Relaxed structures: Fm-3m BaTe(100) on P-4m2 CdZnTe2(100) [zincblende (110)]

6 cells of BaTe(100) on 5 of CdZnTe2(100), with [01-3] along [02-1]; the film is strained by −0.2% and −4.2% in the plane and +0.7% along its normal. The learned potential PET-MAD placed the film on the substrate, for up to three pairs of terminations. DFT then relaxed up to 6 Å on each side of the interface, with the rest of the substrate held and the rest of the film rigid, and the same atoms of each slab alone.

The interface (36 Ba, 25 Cd, 86 Te and 25 Zn atoms), relaxed in r2SCAN+rVV10:
172
Lattice="-8.861 6.3806 0 -4.4305 -12.7613 0 0 0 56" pbc="T T F"
Te -4.432 -11.117 7.577
Te -8.863 -4.736 7.577
Te -4.432 -4.736 7.577
Te -8.863 1.645 7.577
Te -4.432 1.645 7.577
Zn -6.649 -9.983 8.366
Zn -11.079 -3.602 8.366
Zn -6.649 -3.602 8.366
Zn -2.219 -3.603 8.366
Zn -6.649 2.778 8.366
Cd -4.429 -12.674 9.921
Cd -8.86 -6.293 9.921
Cd -4.429 -6.293 9.921
Cd -8.86 0.088 9.921
Cd -4.429 0.088 9.921
Te -6.646 -8.044 10.091
Te -11.077 -1.663 10.091
Te -6.646 -1.663 10.091
Te -2.216 -1.663 10.091
Te -6.646 4.718 10.091
Te -4.431 -11.034 12.246
Zn -6.646 -9.571 12.246
Te -8.861 -4.653 12.246
Te -4.431 -4.653 12.246
Zn -11.076 -3.19 12.246
Zn -6.646 -3.19 12.246
Zn -2.215 -3.19 12.246
Te -8.861 1.727 12.246
Te -4.431 1.727 12.246
Zn -6.646 3.19 12.246
Te -6.646 -8.108 14.461
Cd -8.861 -6.381 14.461
Cd -4.431 -6.381 14.461
Te -11.076 -1.727 14.461
Te -6.646 -1.727 14.461
Te -2.215 -1.727 14.461
Cd -8.861 0 14.461
Cd -4.431 0 14.461
Cd 0 0 14.461
Te -6.646 4.653 14.461
Te -4.431 -11.034 16.676
Zn -6.646 -9.571 16.676
Te -8.861 -4.653 16.676
Te -4.431 -4.653 16.676
Zn -11.076 -3.19 16.676
Zn -6.646 -3.19 16.676
Zn -2.215 -3.19 16.676
Te -8.861 1.727 16.676
Te -4.431 1.727 16.676
Zn -6.646 3.19 16.676
Te -6.646 -8.108 18.892
Cd -8.861 -6.381 18.892
Cd -4.431 -6.381 18.892
Te -11.076 -1.727 18.892
Te -6.646 -1.727 18.892
Te -2.215 -1.727 18.892
Cd -8.861 0 18.892
Cd -4.431 0 18.892
Cd 0 0 18.892
Te -6.646 4.653 18.892
Te -4.431 -11.034 21.107
Zn -6.646 -9.571 21.107
Te -8.861 -4.653 21.107
Te -4.431 -4.653 21.107
Zn -11.076 -3.19 21.107
Zn -6.646 -3.19 21.107
Zn -2.215 -3.19 21.107
Te -8.861 1.727 21.107
Te -4.431 1.727 21.107
Zn -6.646 3.19 21.107
Te -6.69 -7.999 23.215
Cd -4.421 -12.718 23.32
Cd -4.392 -6.403 23.318
Te -6.669 -1.751 23.305
Te -11.041 -1.739 23.306
Te -2.187 -1.724 23.301
Cd -8.858 0.018 23.344
Cd -4.439 -0.048 23.31
Te -6.62 4.73 23.26
Cd -8.88 -6.211 23.482
Zn -6.7 -9.51 25.337
Te -4.46 1.785 25.447
Zn -6.732 3.162 25.356
Te -4.381 -10.854 25.481
Zn -6.557 -3.187 25.521
Zn -2.266 -3.216 25.494
Te -4.421 -4.729 25.557
Zn -10.942 -3.022 25.62
Te -8.891 1.676 25.601
Te -8.845 -4.648 25.879
Cd -8.985 5.959 26.855
Te -6.64 -8.206 27.571
Te -6.855 4.415 27.636
Te -6.367 -1.77 27.688
Te -2.329 -1.77 27.669
Cd -8.601 -0.183 27.748
Cd -4.261 0.267 27.749
Te -11.045 -1.517 27.787
Cd -9.007 -6.794 27.892
Cd -4.63 -6.287 27.894
Ba -8.915 -3.565 30.283
Te -5.509 -5.11 30.431
Te -3.479 1.329 30.4
Ba -4.457 -12.539 30.724
Ba -4.421 -1.912 30.732
Te -9.761 -6.792 30.816
Ba -6.679 2.701 30.795
Ba -6.614 -8.292 30.941
Te -7.792 -0.434 30.901
Ba -2.247 -6.132 30.953
Te -3.417 -9.385 31.082
Te -1.115 -2.957 31.105
Te -8.809 -3.841 34.213
Te -4.468 -12.446 34.284
Ba -9.956 -7.004 34.327
Ba -5.577 -4.993 34.289
Te -4.476 -1.804 34.279
Ba -7.77 -0.657 34.345
Ba -3.348 1.368 34.298
Te -6.592 2.544 34.318
Ba -3.302 -9.274 34.407
Te -6.676 -8.195 34.388
Te -2.275 -6.054 34.401
Ba -1.121 -2.867 34.422
Ba -4.444 -12.409 37.862
Te -3.336 -9.219 37.862
Ba -6.659 -8.156 37.862
Te -9.982 -7.092 37.862
Ba -2.228 -6.029 37.862
Te -5.551 -4.965 37.862
Ba -8.874 -3.902 37.862
Te -1.121 -2.838 37.862
Ba -4.444 -1.775 37.862
Te -7.766 -0.712 37.862
Te -3.336 1.415 37.862
Ba -6.659 2.479 37.862
Te -4.444 -12.409 41.397
Ba -3.336 -9.219 41.397
Te -6.659 -8.156 41.397
Ba -9.982 -7.092 41.397
Te -2.228 -6.029 41.397
Ba -5.551 -4.965 41.397
Te -8.874 -3.902 41.397
Ba -1.121 -2.838 41.397
Te -4.444 -1.775 41.397
Ba -7.766 -0.712 41.397
Ba -3.336 1.415 41.397
Te -6.659 2.479 41.397
Ba -4.439 -12.41 44.934
Te -3.331 -9.217 44.912
Ba -6.654 -8.156 44.934
Te -9.977 -7.091 44.912
Ba -2.223 -6.029 44.934
Te -5.546 -4.964 44.912
Ba -8.869 -3.902 44.934
Te -1.116 -2.837 44.912
Ba -4.439 -1.775 44.934
Te -7.762 -0.71 44.912
Te -3.331 1.417 44.912
Ba -6.654 2.478 44.934
Te -4.435 -12.411 48.44
Ba -3.329 -9.221 48.352
Te -6.65 -8.157 48.44
Ba -9.975 -7.094 48.352
Te -2.219 -6.03 48.44
Ba -5.544 -4.967 48.352
Te -8.865 -3.903 48.44
Ba -1.114 -2.84 48.352
Te -4.435 -1.776 48.44
Ba -7.76 -0.713 48.352
Ba -3.329 1.413 48.352
Te -6.65 2.478 48.44

The strained slab of Fm-3m BaTe(100) alone (36 Ba and 36 Te atoms), relaxed in r2SCAN+rVV10:
72
Lattice="-8.861 6.3806 0 -4.4305 -12.7613 0 0 0 30.72" pbc="T T F"
Te -5.546 -4.969 6.549
Te -1.115 -2.843 6.549
Te -7.761 -0.716 6.549
Te -3.33 1.41 6.549
Ba -4.438 -12.415 6.636
Te -3.33 -9.223 6.55
Ba -6.654 -8.161 6.636
Te -9.976 -7.096 6.552
Ba -2.224 -6.034 6.636
Ba -8.871 -3.907 6.637
Ba -4.44 -1.78 6.636
Ba -6.653 2.474 6.639
Te -4.443 -12.414 10.078
Ba -3.337 -9.223 10.055
Te -6.658 -8.16 10.079
Ba -9.981 -7.096 10.056
Te -2.228 -6.032 10.079
Ba -5.552 -4.969 10.053
Te -8.874 -3.905 10.078
Ba -1.121 -2.843 10.053
Te -4.444 -1.779 10.078
Ba -7.766 -0.715 10.054
Ba -3.334 1.411 10.054
Te -6.657 2.475 10.08
Ba -4.446 -12.412 13.593
Te -3.338 -9.222 13.593
Ba -6.661 -8.158 13.593
Te -9.984 -7.095 13.593
Ba -2.231 -6.032 13.593
Te -5.554 -4.968 13.593
Ba -8.877 -3.905 13.593
Te -1.123 -2.841 13.593
Ba -4.446 -1.778 13.593
Te -7.769 -0.714 13.593
Te -3.338 1.413 13.593
Ba -6.661 2.476 13.593
Te -4.446 -12.412 17.128
Ba -3.338 -9.222 17.128
Te -6.661 -8.158 17.128
Ba -9.984 -7.095 17.128
Te -2.231 -6.032 17.128
Ba -5.554 -4.968 17.128
Te -8.877 -3.905 17.128
Ba -1.123 -2.841 17.128
Te -4.446 -1.778 17.128
Ba -7.769 -0.714 17.128
Ba -3.338 1.413 17.128
Te -6.661 2.476 17.128
Te -3.334 -9.22 20.643
Te -9.979 -7.093 20.643
Te -5.549 -4.967 20.643
Te -1.119 -2.84 20.643
Te -7.764 -0.713 20.643
Te -3.334 1.414 20.643
Ba -4.441 -12.412 20.665
Ba -6.656 -8.159 20.665
Ba -2.226 -6.032 20.665
Ba -8.872 -3.905 20.665
Ba -4.441 -1.778 20.665
Ba -6.656 2.476 20.665
Ba -3.332 -9.224 24.083
Ba -9.977 -7.097 24.083
Ba -5.547 -4.97 24.083
Ba -1.116 -2.843 24.083
Ba -7.762 -0.716 24.083
Ba -3.332 1.411 24.083
Te -4.437 -12.413 24.171
Te -6.652 -8.159 24.171
Te -2.222 -6.032 24.171
Te -8.868 -3.906 24.171
Te -4.437 -1.779 24.171
Te -6.652 2.475 24.171

The interface (36 Ba, 25 Cd, 86 Te and 25 Zn atoms), relaxed in r2SCAN+rVV10:
172
Lattice="-8.861 6.3806 0 -4.4305 -12.7613 0 0 0 56" pbc="T T F"
Te -6.65 -8.296 7.495
Te -11.08 -1.916 7.495
Te -6.65 -1.916 7.495
Te -2.219 -1.916 7.495
Te -6.65 4.465 7.495
Cd -8.865 -6.842 8.214
Cd -4.434 -6.842 8.214
Cd -8.865 -0.461 8.214
Cd -4.434 -0.461 8.214
Cd -8.865 5.92 8.214
Zn -6.648 -9.532 9.8
Zn -11.079 -3.151 9.8
Zn -6.648 -3.151 9.8
Zn -2.218 -3.151 9.8
Zn -6.648 3.23 9.8
Te -4.434 -11.014 9.86
Te -8.864 -4.633 9.86
Te -4.434 -4.633 9.86
Te -8.864 1.747 9.86
Te -4.434 1.747 9.86
Te -6.646 -8.108 12.064
Cd -8.861 -6.381 12.064
Cd -4.431 -6.381 12.064
Te -11.076 -1.727 12.064
Te -6.646 -1.727 12.064
Te -2.215 -1.727 12.064
Cd -8.861 0 12.064
Cd -4.431 0 12.064
Cd 0 0 12.064
Te -6.646 4.653 12.064
Te -4.431 -11.034 14.279
Zn -6.646 -9.571 14.279
Te -8.861 -4.653 14.279
Te -4.431 -4.653 14.279
Zn -11.076 -3.19 14.279
Zn -6.646 -3.19 14.279
Zn -2.215 -3.19 14.279
Te -8.861 1.727 14.279
Te -4.431 1.727 14.279
Zn -6.646 3.19 14.279
Te -6.646 -8.108 16.494
Cd -8.861 -6.381 16.494
Cd -4.431 -6.381 16.494
Te -11.076 -1.727 16.494
Te -6.646 -1.727 16.494
Te -2.215 -1.727 16.494
Cd -8.861 0 16.494
Cd -4.431 0 16.494
Cd 0 0 16.494
Te -6.646 4.653 16.494
Te -4.431 -11.034 18.71
Zn -6.646 -9.571 18.71
Te -8.861 -4.653 18.71
Te -4.431 -4.653 18.71
Zn -11.076 -3.19 18.71
Zn -6.646 -3.19 18.71
Zn -2.215 -3.19 18.71
Te -8.861 1.727 18.71
Te -4.431 1.727 18.71
Zn -6.646 3.19 18.71
Te -6.646 -8.108 20.925
Cd -8.861 -6.381 20.925
Cd -4.431 -6.381 20.925
Te -11.076 -1.727 20.925
Te -6.646 -1.727 20.925
Te -2.215 -1.727 20.925
Cd -8.861 0 20.925
Cd -4.431 0 20.925
Cd 0 0 20.925
Te -6.646 4.653 20.925
Zn -6.676 -9.616 23.077
Te -8.836 -4.605 23.104
Te -4.45 -4.629 23.124
Zn -11.077 -3.198 23.101
Zn -2.2 -3.218 23.146
Zn -6.667 3.121 23.055
Te -4.437 -11.043 23.154
Te -8.864 1.657 23.191
Te -4.453 1.666 23.159
Zn -6.64 -3.097 23.253
Te -6.635 4.757 25.131
Te -6.648 -8.019 25.2
Cd -8.862 -6.291 25.322
Cd -4.382 -6.342 25.346
Te -11.009 -1.662 25.267
Te -2.251 -1.786 25.373
Cd -4.501 -0.123 25.371
Cd -0.099 -0.051 25.366
Cd -8.717 0.054 25.544
Te -6.684 -1.877 25.651
Zn -6.662 -9.995 26.831
Zn -6.558 2.856 26.849
Zn -11.17 -3.658 26.87
Te -4.504 -11.149 27.643
Te -4.328 -4.81 27.631
Te -4.415 1.598 27.587
Te -9.061 -4.906 27.739
Zn -2.27 -3.078 27.729
Te -8.755 1.861 27.714
Zn -6.689 -3.71 27.955
Te -2.615 -1.754 30.046
Ba -6 -0.354 30.582
Te -6.972 -3.578 30.7
Ba -8.238 -6.884 30.837
Ba -6.018 -11.264 30.879
Te -4.947 -8.079 30.866
Ba -10.502 -2.811 30.888
Ba -8.208 3.561 30.907
Ba -3.707 -4.949 30.996
Te -11.581 -6.009 31.065
Te -4.877 2.741 31.142
Te -9.351 0.321 31.155
Te -5.927 -0.594 34.275
Te -6.014 -11.28 34.399
Ba -4.896 -8.079 34.383
Te -8.175 -6.931 34.387
Ba -11.534 -5.956 34.449
Ba -7.089 -3.75 34.384
Te -10.424 -2.772 34.403
Te -8.262 3.625 34.425
Te -3.788 -4.86 34.451
Ba -2.674 -1.687 34.459
Ba -9.286 0.412 34.491
Ba -4.889 2.62 34.485
Ba -5.994 -11.244 37.948
Te -4.887 -8.054 37.948
Ba -8.209 -6.99 37.948
Te -11.532 -5.927 37.948
Ba -3.779 -4.864 37.948
Te -7.102 -3.8 37.948
Ba -10.425 -2.737 37.948
Te -2.671 -1.673 37.948
Ba -5.994 -0.61 37.948
Te -9.317 0.454 37.948
Te -4.887 2.58 37.948
Ba -8.21 3.644 37.948
Te -5.994 -11.244 41.483
Ba -4.887 -8.054 41.483
Te -8.209 -6.99 41.483
Ba -11.532 -5.927 41.483
Te -3.779 -4.864 41.483
Ba -7.102 -3.8 41.483
Te -10.425 -2.737 41.483
Ba -2.671 -1.673 41.483
Te -5.994 -0.61 41.483
Ba -9.317 0.454 41.483
Ba -4.887 2.58 41.483
Te -8.21 3.644 41.483
Ba -5.989 -11.244 45.02
Te -4.882 -8.052 44.998
Ba -8.204 -6.991 45.02
Te -11.527 -5.925 44.998
Ba -3.774 -4.864 45.02
Te -7.097 -3.799 44.998
Ba -10.42 -2.737 45.02
Te -2.667 -1.672 44.998
Ba -5.989 -0.61 45.02
Te -9.312 0.455 44.998
Te -4.882 2.582 44.998
Ba -8.204 3.644 45.02
Ba -4.88 -8.056 48.438
Ba -11.525 -5.929 48.438
Ba -7.095 -3.802 48.438
Ba -2.664 -1.675 48.438
Ba -9.31 0.452 48.438
Ba -4.88 2.579 48.438
Te -5.985 -11.245 48.526
Te -8.201 -6.991 48.526
Te -3.77 -4.865 48.526
Te -10.416 -2.738 48.526
Te -5.985 -0.611 48.526
Te -8.201 3.643 48.526
